Relaxed surfaces of MgSn2O5 (Cmcm)

Miller indices refer to the conventional cell with roughly a = 4.0 Å, b = 10.5 Å, c = 10.4 Å. A slab's termination, or an adsorbate's site, needn't be the most stable one. Unless it was free, the lattice is the bulk crystal's, which may come from another functional.

A (110) slab (6 Mg, 30 O and 12 Sn atoms), relaxed in r2SCAN+rVV10:
48
Lattice="5.5112 0 0 0 10.1868 0 0 0 23.9149" pbc="T T F"
O 1.41 5.717 7.189
O 1.41 9.564 7.189
O 2.135 2.547 7.462
Mg 2.383 7.64 7.713
Sn 2.844 0.675 7.885
Sn 2.844 4.419 7.885
O 3.774 6.266 8.009
O 3.774 9.014 8.009
O 4.697 1.182 8.406
O 4.697 3.912 8.406
Sn 0.053 5.748 8.705
Sn 0.053 9.532 8.705
Mg 0.479 2.547 8.995
O 0.863 7.64 9.126
O 1.611 0.755 9.485
O 1.611 4.339 9.485
O 5.294 5.699 10.776
O 5.294 9.581 10.776
O 0.494 2.547 11.207
Mg 0.917 7.64 11.232
Sn 1.385 0.689 11.521
Sn 1.385 4.404 11.521
O 2.221 6.264 11.718
O 2.221 9.016 11.718
O 3.192 1.171 12.197
O 3.192 3.922 12.197
Sn 4.027 5.782 12.393
Sn 4.027 9.498 12.393
Mg 4.496 2.547 12.683
O 4.919 7.64 12.708
O 0.118 0.605 13.139
O 0.118 4.488 13.139
O 3.801 5.848 14.43
O 3.801 9.432 14.43
O 4.549 2.547 14.789
Mg 4.934 7.64 14.92
Sn 5.36 0.654 15.21
Sn 5.36 4.439 15.21
O 0.715 6.275 15.509
O 0.715 9.005 15.509
O 1.638 1.173 15.906
O 1.638 3.92 15.906
Sn 2.568 5.768 16.029
Sn 2.568 9.512 16.029
Mg 3.029 2.547 16.202
O 3.277 7.64 16.453
O 4.003 0.623 16.726
O 4.003 4.47 16.726

A (100) slab (12 Mg, 60 O and 24 Sn atoms), relaxed in r2SCAN+rVV10:
96
Lattice="10.1868 0 0 0 10.2973 0 0 0 24.1496" pbc="T T F"
O 6.266 0.478 6.997
O 9.014 0.478 6.997
O 1.173 9.82 6.997
O 3.921 9.82 6.997
O 2.547 2.249 7.095
O 5.745 2.995 7.135
O 9.535 2.995 7.135
O 0.652 7.302 7.135
O 4.442 7.302 7.135
O 7.64 8.048 7.095
Sn 0.673 1.439 7.23
Sn 4.421 1.439 7.23
Sn 5.766 8.859 7.23
Sn 9.514 8.859 7.23
Mg 7.64 1.903 7.27
Mg 2.547 8.394 7.27
Sn 5.756 3.742 9.047
Sn 9.525 3.742 9.047
Sn 0.662 6.555 9.047
Sn 4.431 6.555 9.047
O 7.64 2.814 9.132
O 1.179 4.622 9.07
O 3.914 4.622 9.07
O 6.273 5.675 9.07
O 9.007 5.675 9.07
O 2.547 7.484 9.132
O 0.743 1.952 9.173
O 4.35 1.952 9.173
Mg 2.547 3.211 9.157
Mg 7.64 7.087 9.157
O 5.837 8.345 9.173
O 9.444 8.345 9.173
O 5.711 3.16 11.044
O 9.569 3.16 11.044
O 0.618 7.138 11.044
O 4.476 7.138 11.044
O 6.267 0.539 11.101
O 9.013 0.539 11.101
Sn 0.687 1.393 11.141
Sn 4.407 1.393 11.141
Mg 7.64 1.942 11.07
Mg 2.547 8.355 11.07
Sn 5.78 8.904 11.141
Sn 9.5 8.904 11.141
O 1.173 9.758 11.101
O 3.92 9.758 11.101
O 2.547 2.335 11.165
O 7.64 7.962 11.165
O 7.64 2.814 12.984
Sn 5.78 3.755 13.009
Sn 9.5 3.755 13.009
O 1.173 4.61 13.048
O 3.92 4.61 13.048
O 6.267 5.688 13.048
O 9.013 5.688 13.048
Sn 0.687 6.542 13.009
Sn 4.407 6.542 13.009
O 2.547 7.484 12.984
O 0.618 1.989 13.105
O 4.476 1.989 13.105
Mg 2.547 3.206 13.08
Mg 7.64 7.091 13.08
O 5.711 8.308 13.105
O 9.569 8.308 13.105
Mg 7.64 1.938 14.992
O 2.547 2.335 15.017
O 5.837 3.197 14.977
O 9.444 3.197 14.977
O 0.743 7.101 14.977
O 4.35 7.101 14.977
O 7.64 7.962 15.017
Mg 2.547 8.359 14.992
O 6.273 0.526 15.079
O 9.007 0.526 15.079
Sn 0.662 1.407 15.103
Sn 4.431 1.407 15.103
Sn 5.756 8.891 15.103
Sn 9.525 8.891 15.103
O 1.179 9.771 15.079
O 3.914 9.771 15.079
Mg 2.547 3.246 16.88
Sn 5.766 3.71 16.92
Sn 9.514 3.71 16.92
Sn 0.673 6.587 16.92
Sn 4.421 6.587 16.92
Mg 7.64 7.052 16.88
O 0.652 2.153 17.014
O 4.442 2.153 17.014
O 5.745 8.144 17.014
O 9.535 8.144 17.014
O 7.64 2.9 17.055
O 2.547 7.397 17.055
O 1.173 4.671 17.153
O 3.921 4.671 17.153
O 6.266 5.626 17.153
O 9.014 5.626 17.153

A (110) slab (10 Mg, 50 O and 20 Sn atoms), relaxed in r2SCAN+rVV10 with the first 32 atoms held:
80
Lattice="5.5112 0 0 0 10.1868 0 0 0 31.2612" pbc="T T F"
O 3.204 1.175 12.148
O 3.204 3.918 12.148
Sn 4.01 5.774 12.455
Sn 4.01 9.507 12.455
Mg 4.516 2.547 12.648
O 4.881 7.64 12.788
O 0.139 0.655 13.082
O 0.139 4.438 13.082
O 3.87 5.748 14.506
O 3.87 9.532 14.506
O 4.64 2.547 14.8
Mg 5.005 7.64 14.94
Sn 0 0.68 15.133
Sn 0 4.413 15.133
O 0.806 6.268 15.441
O 0.806 9.012 15.441
O 1.801 1.175 15.821
O 1.801 3.918 15.821
Sn 2.607 5.774 16.128
Sn 2.607 9.507 16.128
Mg 3.113 2.547 16.322
O 3.478 7.64 16.461
O 4.248 0.655 16.755
O 4.248 4.438 16.755
O 2.468 5.748 18.179
O 2.468 9.532 18.179
O 3.237 2.547 18.473
Mg 3.603 7.64 18.613
Sn 4.109 0.68 18.806
Sn 4.109 4.413 18.806
O 4.914 6.268 19.114
O 4.914 9.012 19.114
O 1.381 5.723 7.18
O 1.381 9.558 7.18
O 2.114 2.547 7.471
Mg 2.358 7.64 7.695
Sn 2.824 0.664 7.866
Sn 2.824 4.429 7.866
O 3.758 6.272 7.989
O 3.758 9.008 7.989
O 4.67 1.173 8.414
O 4.67 3.921 8.414
Sn 0.028 5.761 8.714
Sn 0.028 9.52 8.714
Mg 0.453 2.547 8.984
O 0.859 7.64 9.131
O 1.591 0.719 9.464
O 1.591 4.374 9.464
O 5.277 5.739 10.8
O 5.277 9.541 10.8
O 0.513 2.547 11.152
Mg 0.888 7.64 11.263
Sn 1.395 0.682 11.485
Sn 1.395 4.411 11.485
O 2.204 6.27 11.779
O 2.204 9.01 11.779
O 0.403 1.176 19.482
O 0.403 3.917 19.482
Sn 1.212 5.775 19.776
Sn 1.212 9.505 19.776
Mg 1.719 2.547 19.998
O 2.095 7.64 20.11
O 2.842 0.646 20.461
O 2.842 4.448 20.461
O 1.017 5.813 21.798
O 1.017 9.468 21.798
O 1.748 2.547 22.13
Mg 2.154 7.64 22.278
Sn 2.579 0.667 22.547
Sn 2.579 4.426 22.547
O 3.448 6.266 22.847
O 3.448 9.014 22.847
O 4.361 1.179 23.272
O 4.361 3.915 23.272
Sn 5.295 5.758 23.396
Sn 5.295 9.522 23.396
Mg 0.249 2.547 23.566
O 0.494 7.64 23.79
O 1.226 0.629 24.081
O 1.226 4.464 24.081
